Relaxed structures from a DFT study of a free-standing (110) film of 8 cation layers cut from monoclinic (P21/c) Hf0.5Zr0.5O2; Hf and Zr in alternate planes, with 1 × (O replaced by 2 F) on each face per 38 Å² cell

They can include metastable forms, forms that only their symmetry keeps from distorting, and reference structures, such as a clean host or a free molecule. Many lattices were held, and may come from another functional. Learned potentials proposed many of the starting structures, and made any amorphous part.

A film (4 F, 8 Hf, 30 O and 8 Zr atoms), relaxed in r2SCAN+rVV10:
50
Lattice="5.2694 0 0 -0.8172 7.2492 0 0 0 30.3" pbc="T T F"
F 4.297 4.168 7
O 0.556 1.927 8.739
O 3.305 1.985 8.707
Zr 4.641 3.664 8.819
F 2.059 6.43 8.769
Hf 4.572 0.404 9.227
O -0.608 5.823 9.241
O 1.134 4.081 9.955
Zr 1.998 2.233 10.277
Hf 1.028 5.997 10.583
O 3.711 3.493 10.679
O 0.669 0.529 10.835
O 3.299 0.432 10.864
O -0.27 5.488 12.237
O 2.342 5.545 12.229
O 1.93 2.664 12.366
Zr 4.578 0.018 12.539
Hf 3.67 3.827 12.669
O 4.557 2.011 13.015
O 1.103 0.297 13.68
Zr 1.12 5.701 14.007
Hf 1.061 2.288 14.176
O 2.924 6.859 14.339
O -0.173 4.05 14.392
O 2.462 3.981 14.471
O 2.352 1.811 15.832
O 4.985 1.751 15.902
O 1.094 6.2 16.003
Zr 3.747 3.534 16.136
Hf 3.683 0.117 16.316
O 3.732 5.536 16.64
O 0.286 3.827 17.287
Zr 1.133 1.992 17.639
Hf 0.225 5.802 17.787
O 2.914 3.138 17.97
O 2.468 0.244 18.084
O 5.08 0.315 18.057
O 1.504 5.349 19.45
O 4.137 5.27 19.475
O 1.111 2.331 19.635
Zr 2.957 7.067 19.735
Hf 2.802 3.587 20.03
O 3.677 1.745 20.361
O 0.198 0.024 21.044
Zr 0.238 5.399 21.123
Hf 0.157 2.156 21.468
O 1.5 3.792 21.612
O 4.239 3.872 21.564
F 1.987 6.588 21.582
F 0.394 1.655 23.3
